Relaxed structures from a DFT study of the reaction N2H4(g) → N2H3* + H* (dissociative adsorption; N2H3 goes to the Ga atom and H to the N atom) at two bonded surface atoms (bare Ga and bare N) on clean GaN(11-20)

They can include metastable forms, forms that only their symmetry keeps from distorting, and reference structures, such as a clean host or a free molecule. Many lattices were held, and may come from another functional. Learned potentials proposed many of the starting structures, and made any amorphous part.

A slab (40 Ga, 20 H and 42 N atoms), relaxed in r2SCAN+rVV10 with the first 32 atoms held:
102
Lattice="11.0051 0 0 0 10.3482 0 0 0 22.5" pbc="T T F"
H 3.844 2.071 6
H 9.347 2.071 6
H 1.658 4.658 6
H 7.161 4.658 6
H 3.844 7.245 6
H 9.347 7.245 6
H 1.658 9.832 6
H 7.161 9.832 6
H 1.394 2.281 6.458
H 6.897 2.281 6.458
H 4.109 4.868 6.458
H 9.611 4.868 6.458
H 1.394 7.455 6.458
H 6.897 7.455 6.458
H 4.109 10.042 6.458
H 9.611 10.042 6.458
Ga 0.917 0 7.284
Ga 6.42 0 7.284
N 0.917 1.949 7.284
N 6.42 1.949 7.284
Ga 4.585 2.587 7.284
Ga 10.088 2.587 7.284
N 4.585 4.536 7.284
N 10.088 4.536 7.284
Ga 0.917 5.174 7.284
Ga 6.42 5.174 7.284
N 0.917 7.123 7.284
N 6.42 7.123 7.284
Ga 4.585 7.761 7.284
Ga 10.088 7.761 7.284
N 4.585 9.71 7.284
N 10.088 9.71 7.284
Ga 3.64 0.025 8.873
Ga 9.151 0.034 8.876
N 3.675 1.973 8.892
N 9.19 1.98 8.904
Ga 1.841 2.619 8.884
Ga 7.358 2.618 8.867
N 1.825 4.566 8.894
N 7.315 4.563 8.893
Ga 3.655 5.2 8.876
Ga 9.152 5.199 8.868
N 3.691 7.146 8.898
N 9.196 7.148 8.894
Ga 1.854 7.79 8.878
Ga 7.362 7.782 8.875
N 1.809 9.738 8.901
N 7.318 9.729 8.889
N 6.408 1.96 10.442
N 10.094 4.569 10.438
Ga 0.9 0.047 10.474
Ga 6.402 0.009 10.456
N 0.927 1.996 10.479
Ga 4.575 2.602 10.462
Ga 10.088 2.617 10.506
N 4.586 4.553 10.477
Ga 0.921 5.213 10.466
Ga 6.426 5.205 10.49
N 0.947 7.169 10.478
N 6.439 7.153 10.465
Ga 4.606 7.792 10.465
Ga 10.104 7.806 10.463
N 4.552 9.743 10.472
N 10.068 9.756 10.468
Ga 7.351 2.602 12.035
N 7.347 4.536 12.045
Ga 3.632 0.005 12.123
Ga 9.149 0.037 12.117
N 3.608 1.969 12.092
N 9.158 1.984 12.104
N 1.891 4.572 12.078
Ga 3.698 5.217 12.069
Ga 9.179 5.205 12.059
N 3.685 7.144 12.086
N 9.185 7.155 12.061
Ga 7.353 7.735 12.13
Ga 1.863 7.823 12.123
N 7.338 9.696 12.059
N 1.803 9.77 12.107
Ga 1.754 2.629 12.165
Ga 6.236 0.075 13.417
Ga 4.727 2.642 13.44
Ga 0.779 5.383 13.405
Ga 0.677 0.21 13.485
Ga 4.834 7.847 13.457
Ga 10.278 7.908 13.456
N 6.395 1.903 13.598
N 10.136 4.669 13.59
N 0.79 2.029 13.709
Ga 10.027 2.812 13.698
N 4.689 4.524 13.666
N 6.475 7.045 13.695
N 0.979 7.189 13.691
N 4.569 9.666 13.664
N 10.037 9.718 13.684
Ga 6.631 5.151 13.764
H 4.206 4.817 14.516
H 7.601 2.432 14.733
N 8.368 3.054 15.069
N 7.741 4.388 15.178
H 8.547 5.017 15.176
H 8.59 2.778 16.023

A slab (40 Ga, 20 H and 42 N atoms), relaxed in r2SCAN+rVV10 with the first 32 atoms held:
102
Lattice="11.0051 0 0 0 10.3482 0 0 0 22.5" pbc="T T F"
H 3.844 2.071 6
H 9.347 2.071 6
H 1.658 4.658 6
H 7.161 4.658 6
H 3.844 7.245 6
H 9.347 7.245 6
H 1.658 9.832 6
H 7.161 9.832 6
H 1.394 2.281 6.458
H 6.897 2.281 6.458
H 4.109 4.868 6.458
H 9.611 4.868 6.458
H 1.394 7.455 6.458
H 6.897 7.455 6.458
H 4.109 10.042 6.458
H 9.611 10.042 6.458
Ga 0.917 0 7.284
Ga 6.42 0 7.284
N 0.917 1.949 7.284
N 6.42 1.949 7.284
Ga 4.585 2.587 7.284
Ga 10.088 2.587 7.284
N 4.585 4.536 7.284
N 10.088 4.536 7.284
Ga 0.917 5.174 7.284
Ga 6.42 5.174 7.284
N 0.917 7.123 7.284
N 6.42 7.123 7.284
Ga 4.585 7.761 7.284
Ga 10.088 7.761 7.284
N 4.585 9.71 7.284
N 10.088 9.71 7.284
Ga 3.642 0.025 8.874
Ga 9.149 0.033 8.874
N 3.677 1.971 8.892
N 9.188 1.979 8.901
Ga 1.847 2.617 8.88
Ga 7.353 2.619 8.868
N 1.824 4.564 8.891
N 7.317 4.564 8.895
Ga 3.657 5.201 8.879
Ga 9.153 5.201 8.867
N 3.691 7.148 8.897
N 9.195 7.149 8.895
Ga 1.858 7.788 8.876
Ga 7.359 7.782 8.877
N 1.809 9.737 8.899
N 7.316 9.73 8.891
N 6.406 1.966 10.442
N 10.099 4.57 10.439
Ga 0.905 0.044 10.471
Ga 6.393 0.014 10.454
N 0.932 1.993 10.479
Ga 4.566 2.612 10.471
Ga 10.096 2.617 10.489
N 4.572 4.561 10.471
Ga 0.931 5.213 10.464
Ga 6.409 5.2 10.482
N 0.948 7.168 10.478
N 6.438 7.152 10.469
Ga 4.599 7.787 10.471
Ga 10.111 7.809 10.457
N 4.55 9.74 10.474
N 10.069 9.758 10.468
Ga 7.336 2.605 12.036
N 7.363 4.545 12.047
Ga 9.178 5.215 12.036
Ga 3.636 0.013 12.13
Ga 9.14 0.037 12.107
N 3.628 1.964 12.099
N 9.154 1.987 12.088
N 1.87 4.569 12.08
Ga 3.707 5.194 12.138
N 3.683 7.139 12.087
N 9.187 7.16 12.061
Ga 1.869 7.812 12.124
Ga 7.355 7.753 12.122
N 7.33 9.71 12.06
N 1.806 9.76 12.104
Ga 1.789 2.624 12.157
Ga 6.217 0.095 13.418
Ga 4.73 2.74 13.45
Ga 0.783 5.374 13.418
Ga 10.278 7.925 13.445
Ga 0.688 0.198 13.47
Ga 4.815 7.844 13.465
N 6.4 1.92 13.616
Ga 10.082 2.779 13.617
N 10.113 4.654 13.609
Ga 6.422 5.2 13.625
N 0.814 2.016 13.7
N 4.643 4.55 13.685
N 6.489 7.079 13.701
N 0.961 7.183 13.693
N 4.564 9.667 13.674
N 10.033 9.733 13.683
H 7.55 2.414 14.674
H 8.806 4.868 14.693
N 7.925 4.38 15.049
N 8.373 2.982 15.058
H 8.596 2.709 16.012
H 7.709 4.671 15.999

A slab (40 Ga, 20 H and 42 N atoms), relaxed in r2SCAN+rVV10 with the first 32 atoms held:
102
Lattice="11.0051 0 0 0 10.3482 0 0 0 22.5" pbc="T T F"
H 3.844 2.071 6
H 9.347 2.071 6
H 1.658 4.658 6
H 7.161 4.658 6
H 3.844 7.245 6
H 9.347 7.245 6
H 1.658 9.832 6
H 7.161 9.832 6
H 1.394 2.281 6.458
H 6.897 2.281 6.458
H 4.109 4.868 6.458
H 9.611 4.868 6.458
H 1.394 7.455 6.458
H 6.897 7.455 6.458
H 4.109 10.042 6.458
H 9.611 10.042 6.458
Ga 0.917 0 7.284
Ga 6.42 0 7.284
N 0.917 1.949 7.284
N 6.42 1.949 7.284
Ga 4.585 2.587 7.284
Ga 10.088 2.587 7.284
N 4.585 4.536 7.284
N 10.088 4.536 7.284
Ga 0.917 5.174 7.284
Ga 6.42 5.174 7.284
N 0.917 7.123 7.284
N 6.42 7.123 7.284
Ga 4.585 7.761 7.284
Ga 10.088 7.761 7.284
N 4.585 9.71 7.284
N 10.088 9.71 7.284
Ga 3.65 0.024 8.878
Ga 9.149 0.026 8.875
N 3.688 1.972 8.895
N 9.19 1.973 8.895
Ga 1.856 2.613 8.874
Ga 7.356 2.613 8.875
N 1.815 4.56 8.894
N 7.315 4.56 8.895
Ga 3.651 5.206 8.876
Ga 9.148 5.202 8.873
N 9.189 7.148 8.895
N 3.693 7.151 8.897
Ga 1.859 7.786 8.875
Ga 7.354 7.788 8.878
N 1.814 9.734 8.896
N 7.316 9.735 8.895
Ga 0.905 0.029 10.467
Ga 6.406 0.027 10.469
N 0.934 1.982 10.466
N 6.438 1.98 10.466
Ga 4.597 2.613 10.467
Ga 10.098 2.616 10.467
N 4.567 4.565 10.468
N 10.064 4.568 10.468
Ga 0.9 5.203 10.46
Ga 6.405 5.209 10.465
N 0.927 7.155 10.466
N 6.442 7.157 10.471
Ga 4.598 7.793 10.487
Ga 10.091 7.794 10.468
N 4.566 9.746 10.471
N 10.067 9.745 10.47
Ga 3.665 0.015 12.129
Ga 9.147 0.02 12.116
N 3.671 1.973 12.083
N 9.171 1.969 12.082
Ga 1.852 2.609 12.108
Ga 7.347 2.607 12.113
N 1.829 4.557 12.076
N 7.322 4.555 12.08
Ga 3.652 5.21 12.1
Ga 9.139 5.201 12.107
N 3.672 7.15 12.068
N 9.173 7.148 12.087
Ga 1.859 7.782 12.092
Ga 7.332 7.787 12.135
N 1.832 9.731 12.083
N 7.329 9.734 12.085
Ga 0.72 5.316 13.438
Ga 6.215 0.143 13.456
Ga 0.736 0.159 13.453
Ga 4.765 2.745 13.46
Ga 10.263 2.739 13.457
Ga 6.24 5.343 13.456
Ga 10.273 7.91 13.459
Ga 4.665 7.858 13.612
N 0.935 1.972 13.674
N 6.434 1.963 13.672
N 4.552 4.564 13.693
N 10.055 4.554 13.672
N 0.954 7.133 13.689
N 6.421 7.151 13.675
N 4.553 9.729 13.698
N 10.074 9.722 13.675
H 2.592 7.219 14.976
H 3.789 6.121 15.238
N 3.604 7.128 15.17
H 3.873 8.757 16.255
N 3.886 7.756 16.458
H 4.868 7.554 16.64

A slab (40 Ga, 20 H and 42 N atoms), relaxed in r2SCAN+rVV10 with the first 32 atoms held:
102
Lattice="11.0051 0 0 0 10.3482 0 0 0 22.5" pbc="T T F"
H 3.844 2.071 6
H 9.347 2.071 6
H 1.658 4.658 6
H 7.161 4.658 6
H 3.844 7.245 6
H 9.347 7.245 6
H 1.658 9.832 6
H 7.161 9.832 6
H 1.394 2.281 6.458
H 6.897 2.281 6.458
H 4.109 4.868 6.458
H 9.611 4.868 6.458
H 1.394 7.455 6.458
H 6.897 7.455 6.458
H 4.109 10.042 6.458
H 9.611 10.042 6.458
Ga 0.917 0 7.284
Ga 6.42 0 7.284
N 0.917 1.949 7.284
N 6.42 1.949 7.284
Ga 4.585 2.587 7.284
Ga 10.088 2.587 7.284
N 4.585 4.536 7.284
N 10.088 4.536 7.284
Ga 0.917 5.174 7.284
Ga 6.42 5.174 7.284
N 0.917 7.123 7.284
N 6.42 7.123 7.284
Ga 4.585 7.761 7.284
Ga 10.088 7.761 7.284
N 4.585 9.71 7.284
N 10.088 9.71 7.284
Ga 3.648 0.025 8.874
Ga 9.149 0.025 8.874
N 3.688 1.973 8.894
N 9.19 1.973 8.895
Ga 1.857 2.615 8.873
Ga 7.355 2.619 8.873
N 1.816 4.561 8.895
N 7.312 4.564 8.9
Ga 3.652 5.202 8.88
Ga 9.147 5.2 8.876
N 3.688 7.148 8.895
N 9.191 7.147 8.895
Ga 1.855 7.786 8.875
Ga 7.355 7.785 8.877
N 1.814 9.734 8.895
N 7.317 9.733 8.894
Ga 0.906 0.029 10.466
Ga 6.405 0.024 10.465
N 0.94 1.982 10.468
N 6.435 1.977 10.464
Ga 4.597 2.622 10.462
Ga 10.105 2.617 10.46
N 4.562 4.57 10.474
N 10.076 4.568 10.469
Ga 0.913 5.206 10.469
Ga 6.406 5.205 10.491
N 0.936 7.158 10.469
N 6.437 7.157 10.465
Ga 4.596 7.787 10.47
Ga 10.099 7.79 10.468
N 4.564 9.741 10.466
N 10.07 9.743 10.466
Ga 3.656 0.018 12.113
Ga 9.151 0.022 12.107
N 3.681 1.967 12.078
N 9.174 1.97 12.076
Ga 1.862 2.614 12.108
Ga 7.351 2.62 12.089
N 1.833 4.561 12.088
N 7.328 4.561 12.079
Ga 3.673 5.201 12.14
Ga 9.142 5.194 12.1
N 3.67 7.148 12.084
N 9.172 7.143 12.081
Ga 1.852 7.782 12.116
Ga 7.34 7.774 12.121
N 1.831 9.731 12.082
N 7.332 9.732 12.078
Ga 10.284 2.733 13.439
Ga 6.238 0.143 13.459
Ga 0.738 0.152 13.456
Ga 4.761 2.755 13.45
Ga 0.729 5.324 13.458
Ga 4.786 7.902 13.456
Ga 10.262 7.918 13.456
Ga 6.344 5.283 13.625
N 0.948 1.966 13.672
N 6.448 1.965 13.682
N 10.05 4.547 13.692
N 4.585 4.563 13.683
N 0.927 7.137 13.676
N 6.449 7.145 13.681
N 4.565 9.723 13.674
N 10.066 9.733 13.673
H 7.242 3.353 14.862
N 7.299 4.347 15.159
H 8.279 4.638 15.199
H 5.65 4.623 16.228
N 6.648 4.583 16.426
H 6.799 3.773 17.02
